Relaxed structures: P63/mmc Mo2GaC(10-10) on I-42d ZnSnAs2(101)

2 cells of Mo2GaC(10-10) on 2 of ZnSnAs2(101), with [1-210] along [010]; the film is strained by −0.1% and −4.0% in the plane and +2.0% along its normal. The learned potential PET-MAD placed the film on the substrate, for up to three pairs of terminations. DFT then relaxed up to 6 Å on each side of the interface, with the rest of the substrate held and the rest of the film rigid, and the same atoms of each slab alone.

The interface (40 As, 20 C, 20 Ga, 40 Mo, 20 Sn and 20 Zn atoms), relaxed in r2SCAN+rVV10:
160
Lattice="5.8506 0 0 0 13.0893 0 0 0 53.76" pbc="T T F"
As 1.704 2.165 6.657
Zn 0.044 0.653 7.21
Zn 0.465 3.813 7.935
As 1.624 5.968 7.938
As 4.279 12.252 8.021
Sn 2.922 1.294 8.797
Sn 0.326 7.775 9.246
As 1.692 9.927 9.254
As 4.544 3.259 9.502
Sn 2.955 5.232 10.091
Sn 5.843 11.761 10.094
As 1.464 0.705 10.915
As 4.315 7.309 10.955
Zn 0.029 2.613 11.445
Zn 2.841 9.264 11.369
As 1.333 4.598 12.074
As 4.239 11.142 12.081
Zn 2.925 0.01 12.729
Zn 0 6.555 12.729
As 4.388 1.912 13.26
As 1.463 8.457 13.26
Sn 2.925 3.936 14.037
Sn 0 10.481 14.037
As 4.526 5.899 14.691
As 1.6 12.444 14.691
Sn 0 1.318 15.345
Sn 2.925 7.862 15.345
As 1.463 3.342 16.123
As 4.388 9.887 16.123
Zn 0 5.244 16.654
Zn 2.925 11.789 16.654
As 4.25 0.662 17.308
As 1.325 7.207 17.308
Zn 2.925 2.625 17.962
Zn 0 9.17 17.962
As 4.388 4.527 18.493
As 1.463 11.072 18.493
Sn 0 0.007 19.271
Sn 2.925 6.551 19.271
As 1.6 1.97 19.925
As 4.526 8.515 19.925
Sn 0 3.933 20.579
Sn 2.925 10.478 20.579
As 1.463 5.957 21.356
As 4.388 12.502 21.356
Zn 2.925 1.314 21.888
Zn 0 7.859 21.888
As 4.25 3.277 22.542
As 1.325 9.822 22.542
Zn 2.925 5.24 23.196
Zn 0 11.785 23.196
As 1.463 0.597 23.727
As 4.388 7.142 23.727
Sn 0 2.622 24.504
Sn 2.925 9.167 24.504
As 1.6 4.585 25.159
As 4.526 11.13 25.159
Sn 2.925 0.003 25.813
Sn 0 6.548 25.813
As 4.388 2.028 26.59
As 1.463 8.573 26.59
Zn 2.925 3.929 27.121
Zn 0 10.474 27.121
As 1.31 12.428 27.74
As 4.204 5.934 27.785
Zn 0.022 1.306 28.381
Zn 2.886 7.893 28.547
As 1.401 3.243 28.885
As 4.466 9.737 28.984
Sn 2.962 11.79 29.646
Sn 5.844 5.258 29.697
As 4.462 0.713 30.286
As 1.579 7.138 30.633
Sn 2.811 2.628 30.961
Sn 5.664 9.074 31.295
As 4.548 4.399 31.841
As 1.584 11.065 31.783
Zn 2.769 5.993 32.533
Zn 3.46 9.576 32.733
Ga 4.403 0.797 32.819
Ga 1.324 0.969 33.049
Mo 2.767 3.028 33.837
Mo 5.688 3.065 33.887
Mo 5.842 11.913 33.925
As 4.164 7.445 34.044
Mo 2.783 11.969 33.996
C 1.324 4.387 34.415
C 4.317 10.705 34.521
C 4.244 4.223 34.685
C 1.359 10.582 34.671
Ga 5.725 0.931 35.501
Ga 2.812 0.957 35.518
Mo 2.791 5.392 35.507
Mo 2.872 9.529 35.543
Mo 5.734 5.392 35.569
Mo 5.7 9.537 35.574
Ga 1.333 7.48 36.319
Mo 4.246 3.037 36.422
Mo 1.344 3.072 36.396
Mo 1.352 11.878 36.434
Mo 4.279 11.861 36.434
Ga 4.279 7.445 36.602
C 2.801 4.258 37.308
C 5.726 4.258 37.284
C 2.815 10.676 37.321
C 5.736 10.652 37.306
Ga 1.339 0.934 38.101
Ga 4.269 0.915 38.148
Mo 1.343 5.424 38.237
Mo 4.261 5.421 38.268
Mo 1.355 9.507 38.265
Mo 4.268 9.504 38.268
Mo 2.805 3.016 39.065
Mo 5.73 3.016 39.065
Ga 2.805 7.47 39.15
Ga 5.73 7.47 39.15
Mo 2.804 11.923 39.068
Mo 5.729 11.923 39.068
C 1.341 4.196 39.995
C 4.266 4.196 39.995
C 1.342 10.742 39.997
C 4.267 10.742 39.997
Ga 2.805 0.925 40.843
Ga 5.73 0.925 40.843
Mo 2.806 5.377 40.926
Mo 5.732 5.377 40.926
Mo 2.803 9.562 40.924
Mo 5.728 9.562 40.924
Mo 1.341 2.941 41.702
Mo 4.266 2.941 41.702
Mo 1.34 11.995 41.705
Mo 4.265 11.995 41.705
Ga 1.343 7.47 41.781
Ga 4.268 7.47 41.781
C 2.803 4.056 42.703
C 5.728 4.056 42.703
C 2.803 10.88 42.703
C 5.728 10.88 42.703
Mo 1.342 5.339 43.504
Mo 4.267 5.339 43.504
Mo 1.342 9.601 43.502
Mo 4.268 9.601 43.502
Ga 1.345 0.925 43.92
Ga 4.271 0.925 43.92
Ga 2.804 7.471 44.224
Ga 5.729 7.471 44.224
Mo 2.805 3.115 44.48
Mo 5.73 3.115 44.48
Mo 2.807 11.82 44.482
Mo 5.732 11.82 44.482
C 1.342 4.18 45.505
C 4.267 4.18 45.505
C 1.342 10.762 45.513
C 4.267 10.762 45.513
Mo 2.805 5.56 45.963
Mo 5.73 5.56 45.963
Mo 2.805 9.386 45.958
Mo 5.73 9.386 45.958
Ga 1.344 7.474 47.103
Ga 4.269 7.474 47.103

The strained slab of P63/mmc Mo2GaC(10-10) alone (20 C, 20 Ga and 40 Mo atoms), relaxed in r2SCAN+rVV10:
80
Lattice="5.8506 0 0 0 13.0893 0 0 0 28" pbc="T T F"
Ga 1.302 0.937 6.967
Ga 4.226 0.937 6.967
Mo 2.764 2.954 8.012
Mo 5.69 2.954 8.012
Mo 2.764 12.009 8.012
Mo 5.689 12.009 8.012
C 1.302 4.277 8.512
C 4.227 4.277 8.512
C 1.301 10.686 8.513
C 4.227 10.686 8.513
Ga 2.764 0.937 9.607
Ga 5.689 0.937 9.607
Mo 2.764 5.323 9.555
Mo 5.689 5.323 9.555
Mo 2.764 9.64 9.556
Mo 5.689 9.64 9.556
Ga 1.301 7.481 10.225
Ga 4.227 7.481 10.225
Mo 1.302 3.051 10.477
Mo 4.227 3.051 10.477
Mo 1.301 11.912 10.478
Mo 4.226 11.912 10.478
C 2.764 4.311 11.304
C 5.69 4.311 11.304
C 2.764 10.652 11.304
C 5.689 10.652 11.304
Ga 1.301 0.936 12.159
Ga 4.227 0.936 12.159
Mo 1.302 5.474 12.29
Mo 4.227 5.474 12.29
Mo 1.301 9.489 12.291
Mo 4.227 9.489 12.291
Mo 2.764 3.028 13.07
Mo 5.69 3.028 13.07
Mo 2.763 11.935 13.072
Mo 5.689 11.935 13.072
Ga 2.764 7.481 13.154
Ga 5.69 7.481 13.154
C 1.3 4.208 13.999
C 4.226 4.208 13.999
C 1.302 10.754 14.002
C 4.227 10.754 14.002
Ga 2.764 0.937 14.848
Ga 5.689 0.937 14.848
Mo 2.766 5.389 14.931
Mo 5.691 5.389 14.931
Mo 2.762 9.573 14.929
Mo 5.688 9.573 14.929
Mo 1.3 2.953 15.706
Mo 4.225 2.953 15.706
Mo 1.3 12.007 15.71
Mo 4.225 12.007 15.71
Ga 1.302 7.482 15.786
Ga 4.227 7.482 15.786
C 2.762 4.068 16.707
C 5.687 4.068 16.707
C 2.762 10.892 16.707
C 5.688 10.892 16.707
Mo 1.302 5.351 17.509
Mo 4.227 5.351 17.509
Mo 1.302 9.613 17.507
Mo 4.227 9.613 17.507
Ga 1.305 0.937 17.925
Ga 4.23 0.937 17.925
Ga 2.764 7.483 18.229
Ga 5.689 7.483 18.229
Mo 2.764 3.127 18.485
Mo 5.69 3.127 18.485
Mo 2.766 11.832 18.487
Mo 5.691 11.832 18.487
C 1.301 4.192 19.509
C 4.227 4.192 19.509
C 1.301 10.774 19.517
C 4.226 10.774 19.517
Mo 2.764 5.572 19.967
Mo 5.689 5.572 19.967
Mo 2.764 9.398 19.963
Mo 5.689 9.398 19.963
Ga 1.303 7.486 21.107
Ga 4.228 7.486 21.107
